Relaxed surfaces of MoCoNi2 (Pmmn)

Miller indices refer to the conventional cell with roughly a = 4.2 Å, b = 5.0 Å, c = 4.4 Å. A slab's termination, or an adsorbate's site, needn't be the most stable one. Unless it was free, the lattice is the bulk crystal's, which may come from another functional.

A (001) slab (4 Co, 4 Mo and 8 Ni atoms, net moment 0.8 μB), relaxed in RPBE:
16
Lattice="4.1973 0 0 0 5.0519 0 0 0 22.2829" pbc="T T F"
Ni 0 1.253 7.403
Ni 0 3.799 7.403
Co 2.099 0 8.016
Mo 2.099 2.526 8.168
Mo 0 0 9.521
Co 0 2.526 9.685
Ni 2.099 1.273 10.414
Ni 2.099 3.779 10.414
Ni 0 1.253 11.869
Ni 0 3.799 11.869
Co 2.099 0 12.598
Mo 2.099 2.526 12.762
Mo 0 0 14.115
Co 0 2.526 14.267
Ni 2.099 1.273 14.88
Ni 2.099 3.779 14.88

A (001) slab with H added as an adsorbate (8 Co, 1 H, 8 Mo and 16 Ni atoms, net moment 1 μB), relaxed in RPBE with the first 16 atoms held:
33
Lattice="4.1973 5.0519 0 -4.1973 5.0519 0 0 0 22.2829" pbc="T T F"
Ni 0 1.253 6.153
Ni 0 3.799 6.153
Ni 0 6.304 6.153
Ni 0 8.851 6.153
Co -2.099 5.052 6.766
Co 2.099 5.052 6.766
Mo -2.099 2.526 6.918
Mo 2.099 2.526 6.918
Mo 0 0 8.271
Mo 0 5.052 8.271
Co 0 2.526 8.435
Co 0 7.578 8.435
Ni -2.099 3.779 9.164
Ni 2.099 3.779 9.164
Ni -2.099 6.325 9.164
Ni 2.099 6.325 9.164
Ni -0.001 1.249 10.621
Ni 0.002 3.796 10.615
Ni 0.002 6.308 10.615
Ni -0.001 8.855 10.621
Co -2.093 5.052 11.342
Co 2.093 5.052 11.345
Mo -2.102 2.534 11.508
Mo -2.102 7.57 11.508
Mo -0.017 5.052 12.856
Mo 4.175 5.052 12.89
Co 0.009 2.543 13.008
Co 0.009 7.56 13.008
Ni -2.112 3.786 13.623
Ni -2.112 6.318 13.623
Ni 2.079 3.786 13.668
Ni 2.079 6.318 13.668
H 2.95 5.052 14.463

A (001) slab with H added as an adsorbate (8 Co, 1 H, 8 Mo and 16 Ni atoms, net moment 1.8 μB), relaxed in RPBE with the first 16 atoms held:
33
Lattice="4.1973 5.0519 0 -4.1973 5.0519 0 0 0 22.2829" pbc="T T F"
Ni 0 1.253 6.153
Ni 0 3.799 6.153
Ni 0 6.304 6.153
Ni 0 8.851 6.153
Co -2.099 5.052 6.766
Co 2.099 5.052 6.766
Mo -2.099 2.526 6.918
Mo 2.099 2.526 6.918
Mo 0 0 8.271
Mo 0 5.052 8.271
Co 0 2.526 8.435
Co 0 7.578 8.435
Ni -2.099 3.779 9.164
Ni 2.099 3.779 9.164
Ni -2.099 6.325 9.164
Ni 2.099 6.325 9.164
Ni 0 1.264 10.631
Ni 0 3.802 10.622
Ni -0.002 6.3 10.615
Ni 0.002 8.86 10.614
Co 2.102 5.05 11.345
Co -2.099 5.046 11.354
Mo -2.092 7.572 11.509
Mo 2.09 7.566 11.5
Mo 0.019 5.073 12.875
Mo 0.002 10.099 12.864
Co -0.007 2.502 12.954
Co 0.014 7.578 13.011
Ni -2.1 3.773 13.64
Ni 2.12 3.775 13.628
Ni -2.083 6.319 13.62
Ni 2.082 6.305 13.631
H -0.472 3.595 14.179

A (001) slab with H added as an adsorbate (8 Co, 1 H, 8 Mo and 16 Ni atoms, net moment 1.5 μB), relaxed in RPBE with the first 16 atoms held:
33
Lattice="4.1973 5.0519 0 -4.1973 5.0519 0 0 0 22.2829" pbc="T T F"
Ni 0 1.253 6.153
Ni 0 3.799 6.153
Ni 0 6.304 6.153
Ni 0 8.851 6.153
Co -2.099 5.052 6.766
Co 2.099 5.052 6.766
Mo -2.099 2.526 6.918
Mo 2.099 2.526 6.918
Mo 0 0 8.271
Mo 0 5.052 8.271
Co 0 2.526 8.435
Co 0 7.578 8.435
Ni -2.099 3.779 9.164
Ni 2.099 3.779 9.164
Ni -2.099 6.325 9.164
Ni 2.099 6.325 9.164
Ni 0.001 1.257 10.624
Ni 0.001 3.795 10.624
Ni -0.001 6.298 10.617
Ni -0.001 8.858 10.617
Co -2.096 5.045 11.358
Co 2.101 5.058 11.358
Mo -2.094 7.578 11.513
Mo 2.091 7.578 11.489
Mo -4.177 5.048 12.861
Mo 0.021 5.056 12.861
Co -0.024 2.526 12.992
Co 0.007 7.578 12.987
Ni -2.083 3.775 13.639
Ni 2.12 3.782 13.623
Ni -2.077 6.321 13.623
Ni 2.114 6.329 13.639
H -1.094 2.526 14.359

A (001) slab with N added as an adsorbate (8 Co, 8 Mo, 1 N and 16 Ni atoms, net moment 2.1 μB), relaxed in RPBE with the first 16 atoms held:
33
Lattice="4.1973 5.0519 0 -4.1973 5.0519 0 0 0 22.2829" pbc="T T F"
Ni 0 1.253 6.153
Ni 0 3.799 6.153
Ni 0 6.304 6.153
Ni 0 8.851 6.153
Co -2.099 5.052 6.766
Co 2.099 5.052 6.766
Mo -2.099 2.526 6.918
Mo 2.099 2.526 6.918
Mo 0 0 8.271
Mo 0 5.052 8.271
Co 0 2.526 8.435
Co 0 7.578 8.435
Ni -2.099 3.779 9.164
Ni 2.099 3.779 9.164
Ni -2.099 6.325 9.164
Ni 2.099 6.325 9.164
Ni 0 1.241 10.612
Ni 0 3.782 10.625
Ni 0 6.292 10.62
Ni 0 8.832 10.573
Co -2.095 5.056 11.359
Co 2.095 5.056 11.359
Mo -2.076 7.592 11.502
Mo 2.076 7.592 11.502
Co 0 2.614 12.916
Mo 0 5.06 12.856
Mo 0 10.004 12.912
Co 0 7.496 13.087
Ni -2.123 3.798 13.634
Ni 2.123 3.798 13.634
Ni -2.186 6.358 13.688
Ni 2.186 6.358 13.688
N 0 1.285 14.194

A (001) slab with N added as an adsorbate (8 Co, 8 Mo, 1 N and 16 Ni atoms, net moment 2.1 μB), relaxed in RPBE with the first 16 atoms held:
33
Lattice="4.1973 5.0519 0 -4.1973 5.0519 0 0 0 22.2829" pbc="T T F"
Ni 0 1.253 6.153
Ni 0 3.799 6.153
Ni 0 6.304 6.153
Ni 0 8.851 6.153
Co -2.099 5.052 6.766
Co 2.099 5.052 6.766
Mo -2.099 2.526 6.918
Mo 2.099 2.526 6.918
Mo 0 0 8.271
Mo 0 5.052 8.271
Co 0 2.526 8.435
Co 0 7.578 8.435
Ni -2.099 3.779 9.164
Ni 2.099 3.779 9.164
Ni -2.099 6.325 9.164
Ni 2.099 6.325 9.164
Ni -0.005 1.249 10.62
Ni 0.005 3.797 10.604
Ni 0.005 6.307 10.604
Ni -0.005 8.855 10.62
Co -2.073 5.052 11.305
Co 2.087 5.052 11.352
Mo 2.099 2.528 11.515
Mo 2.099 7.576 11.515
Mo -0.072 5.052 12.821
Co 0.027 2.542 12.919
Co 0.027 7.562 12.919
Mo -4.19 5.052 13.019
Ni -2.1 3.785 13.646
Ni -2.1 6.319 13.646
Ni 1.991 3.798 13.744
Ni 1.991 6.306 13.744
N 3.117 5.052 14.517
